Relaxed structures: SrSn0.5Ti0.5O3/SrSnO3 on Ba0.5Pb0.5TiO3(001)

Each layer is strained to the substrate's lattice, and an alloy is one ordered cell. In a superlattice, the layers' middles were held while the interfaces relaxed.

Bulk SrSn0.5Ti0.5O3, strained in its (001) plane, started from a⁻a⁻c⁺ tilts (SrSn0.5Ti0.5O3), relaxed in r2SCAN:
{"group": "P2_1/c", "cell": {"a": 5.606, "b": 5.606, "c": 9.737, "beta": 125.09}, "sites": [["O", "4e", 0.2075, 0.0048, 0.2557], ["O", "4e", 0.2601, 0.7236, 0.025], ["O", "4e", 0.3019, 0.2346, 0.0253], ["Sn", "2a", 0, 0, 0], ["Sr", "4e", 0.2529, 0.013, 0.7501], ["Ti", "2d", 0.5, 0, 0.5]]}

Bulk SrSn0.5Ti0.5O3, strained in its (001) plane, started from a⁻a⁻c⁻ tilts (SrSn0.5Ti0.5O3), relaxed in r2SCAN:
{"group": "P-1", "cell": {"a": 5.606, "b": 5.606, "c": 5.622, "alpha": 119.69, "beta": 119.87, "gamma": 90.0}, "sites": [["O", "2i", 0.2101, 0.6987, 0.9775], ["O", "2i", 0.2784, 0.2096, 0.9766], ["O", "2i", 0.2803, 0.2568, 0.5111], ["Sn", "1a", 0, 0, 0], ["Sr", "2i", 0.252, 0.7496, 0.5], ["Ti", "1e", 0.5, 0.5, 0]]}

Bulk SrSnO3, strained in its (001) plane, started from a⁻a⁻c⁺ tilts (SrSnO3), relaxed in r2SCAN:
{"group": "Pnma", "cell": {"a": 5.606, "b": 8.237, "c": 5.606}, "sites": [["O", "4c", 0.0098, 0.25, 0.0566], ["O", "8d", 0.2064, 0.0302, 0.7062], ["Sn", "4a", 0, 0, 0], ["Sr", "4c", 0.0266, 0.75, 0.4954]]}

Bulk SrSnO3, strained in its (001) plane, started from a⁻a⁻c⁻ tilts (SrSnO3), relaxed in r2SCAN:
{"group": "C2/c", "cell": {"a": 9.992, "b": 5.606, "c": 5.606, "beta": 123.93}, "sites": [["O", "4e", 0, 0.2664, 0.25], ["O", "8f", 0.2431, 0.0552, 0.188], ["Sn", "4d", 0.25, 0.25, 0.5], ["Sr", "4e", 0, 0.2528, 0.75]]}

A superlattice of the two layers (72 O, 19 Sn, 24 Sr and 5 Ti atoms), relaxed in r2SCAN:
120
Lattice="5.606 0 0 0 5.606 0 0.0157 -0.1931 48.9557" pbc="T T T"
O 4.511 3.896 0.041
O 3.899 1.092 0.05
Sr 0.014 2.789 2.043
O 2.663 2.801 1.995
O 0.124 5.588 2.043
Sr 2.784 5.589 2.044
O 4.422 1.533 3.929
O 4.055 4.4 3.934
Sn 2.805 2.783 4.024
Ti 5.605 5.586 4.005
O 1.555 1.165 4.103
O 1.187 4.033 4.109
Sr 2.819 -0.024 6.012
O 5.472 -0.022 5.964
Sr 5.598 2.774 6.013
O 2.945 2.765 6.058
O 1.246 1.589 7.914
O 1.632 4.329 7.911
Ti 2.809 2.766 8.004
Sn 0.006 5.569 8.004
O 3.985 1.203 8.098
O 4.371 3.943 8.095
Sr 0.018 2.759 10.005
O 2.671 2.764 9.961
O 0.146 5.552 10.05
Sr 2.799 5.557 10.006
O 4.438 1.507 11.913
O 4.052 4.374 11.916
Sn 2.812 2.747 12.007
Ti 0.009 5.55 12.007
O 1.571 1.121 12.097
O 1.185 3.988 12.1
Sr 5.605 2.736 14.008
Sr 2.824 5.543 14.007
O 5.477 5.548 13.963
O 2.952 2.731 14.052
O 1.25 1.555 15.922
O 1.64 4.294 15.918
Ti 2.816 2.729 16.006
Sn 0.011 5.532 16.011
O 3.987 1.164 16.099
O 4.38 3.902 16.094
Sr 0.024 2.721 18.009
O 2.687 2.731 17.964
Sr 2.804 5.52 18.01
O 0.141 5.518 18.057
O 4.441 1.47 19.929
O 4.061 4.339 19.934
Sn 2.816 2.714 20.004
Ti 0.017 5.517 20.026
O 1.574 1.09 20.089
O 1.192 3.957 20.093
O 2.947 2.699 22.041
Sr 5.608 2.707 21.994
Sr 2.836 5.513 21.994
O 5.509 5.515 21.994
O 1.107 1.605 24.009
O 1.725 4.408 24.003
Sn 2.819 2.697 24.097
Sn 0.014 5.501 24.078
O 3.909 0.984 24.157
O 4.531 3.789 24.153
Sr 0.033 2.687 26.155
O 2.707 2.694 26.16
O 0.126 5.491 26.155
Sr 2.8 5.488 26.156
O 4.527 1.587 28.164
Sn 2.817 2.68 28.232
O 3.912 4.39 28.166
Sn 0.016 5.483 28.227
O 1.727 0.97 28.293
O 1.107 3.772 28.295
O 2.917 2.674 30.303
Sr 5.604 2.671 30.302
Sr 2.836 5.474 30.302
O 5.524 5.478 30.301
O 1.108 1.574 32.318
O 1.727 4.377 32.318
O 3.911 0.955 32.432
Sn 2.819 2.666 32.375
O 4.53 3.758 32.432
Sn 0.016 5.469 32.375
Sr 0.031 2.659 34.448
O 2.727 2.659 34.448
O 0.108 5.462 34.448
Sr 2.803 5.462 34.448
O 4.53 1.56 36.463
Sn 2.819 2.652 36.52
O 3.911 4.363 36.463
Sn 0.016 5.455 36.52
O 1.727 0.941 36.577
O 1.108 3.744 36.577
O 2.911 2.645 38.593
Sr 5.606 2.645 38.593
Sr 2.834 5.448 38.593
O 5.53 5.448 38.593
O 1.109 1.545 40.597
O 1.726 4.348 40.595
O 3.914 0.931 40.72
Sn 2.818 2.639 40.657
O 4.527 3.733 40.718
Sn 0.017 5.442 40.658
Sr 0.034 2.635 42.722
O 2.711 2.633 42.722
O 0.124 5.429 42.724
Sr 2.801 5.437 42.723
O 4.527 1.529 44.713
O 3.914 4.332 44.719
Sn 2.82 2.624 44.785
Sn 0.015 5.427 44.79
O 1.723 0.918 44.856
O 1.114 3.721 44.862
O 2.942 2.607 46.848
Sr 2.839 -0.183 46.853
O 5.5 -0.183 46.855
Sr 5.602 2.617 46.854
O 1.108 1.513 48.843
O 1.725 4.318 48.835
Sn 2.818 2.607 48.904
Sn 0.017 5.41 48.923
